Relaxed crystal structures

CoSbF8 (P-1), relaxed in r2SCAN+U:
{"group": "P-1", "cell": {"a": 5.398, "b": 5.093, "c": 5.624, "alpha": 90.23, "beta": 118.53, "gamma": 88.41}, "sites": [["Co", "1a", 0, 0, 0], ["Sb", "1g", 0, 0.5, 0.5], ["F", "2i", 0.1221, 0.2063, 0.3604], ["F", "2i", 0.1167, 0.3109, 0.8343], ["F", "2i", 0.3351, 0.8576, 0.129], ["F", "2i", 0.3528, 0.643, 0.6382]]}

Co(AsF6)F2 (P-1), relaxed in r2SCAN+U:
{"group": "P-1", "cell": {"a": 5.392, "b": 4.926, "c": 5.404, "alpha": 90.1, "beta": 117.34, "gamma": 88.92}, "sites": [["Co", "1a", 0, 0, 0], ["As", "1g", 0, 0.5, 0.5], ["F", "2i", 0.1231, 0.2266, 0.3693], ["F", "2i", 0.1172, 0.3247, 0.8217], ["F", "2i", 0.3341, 0.8642, 0.132], ["F", "2i", 0.3146, 0.6473, 0.6207]]}

SbF5 (P21), relaxed in r2SCAN+U:
{"group": "P2_1", "cell": {"a": 5.309, "b": 5.438, "c": 6.833, "beta": 95.06}, "sites": [["Sb", "2a", 0.1713, 0, 0.1818], ["F", "2a", 0.0468, 0.3081, 0.0307], ["F", "2a", 0.2563, 0.6981, 0.2938], ["F", "2a", 0.3541, 0.1994, 0.361], ["F", "2a", 0.4075, -0.0084, -0.0024], ["F", "2a", 0.8686, 0.0285, 0.2958]]}

CoSnF7 (Cmcm), relaxed in r2SCAN+U:
{"group": "Cmcm", "cell": {"a": 5.586, "b": 15.45, "c": 5.576}, "sites": [["Co", "4c", 0, 0.1221, 0.25], ["Sn", "4c", 0, 0.3778, 0.25], ["F", "4c", 0, 0.0105, 0.25], ["F", "4c", 0, 0.2478, 0.25], ["F", "4c", 0, 0.5005, 0.25], ["F", "16h", 0.2481, 0.1356, 0.5011]]}

Co2F7 (Cmcm), relaxed in r2SCAN+U:
{"group": "Cmcm", "cell": {"a": 5.403, "b": 15.608, "c": 5.405}, "sites": [["Co", "4c", 0, 0.1284, 0.25], ["Co", "4c", 0, 0.3735, 0.25], ["F", "4c", 0, 0.018, 0.25], ["F", "4c", 0, 0.2479, 0.25], ["F", "4c", 0, 0.485, 0.25], ["F", "16h", 0.2581, 0.1366, 0.5078]]}

CoGaF7 (P-1), relaxed in r2SCAN+U:
{"group": "P-1", "cell": {"a": 4.975, "b": 5.256, "c": 8.521, "alpha": 89.1, "beta": 73.97, "gamma": 89.92}, "sites": [["Co", "2i", 0.1325, 0.2734, 0.2249], ["Ga", "2i", 0.3524, 0.2257, 0.7794], ["F", "2i", 0.0109, 0.4301, 0.8456], ["F", "2i", 0.0826, 0.7076, 0.5777], ["F", "2i", 0.1317, 0.9183, 0.8449], ["F", "2i", 0.3084, 0.9719, 0.2614], ["F", "2i", 0.3266, 0.2182, 0.5776], ["F", "2i", 0.3621, 0.2465, 0.9973], ["F", "2i", 0.4265, 0.463, 0.2588]]}

CoSnF7 (Cmcm), relaxed in r2SCAN:
{"group": "Cmcm", "cell": {"a": 5.586, "b": 15.491, "c": 5.576}, "sites": [["Co", "4c", 0, 0.1226, 0.25], ["Sn", "4c", 0, 0.3774, 0.25], ["F", "4c", 0, 0.0115, 0.25], ["F", "4c", 0, 0.2477, 0.25], ["F", "4c", 0, 0.4998, 0.25], ["F", "16h", 0.2479, 0.1357, 0.5011]]}
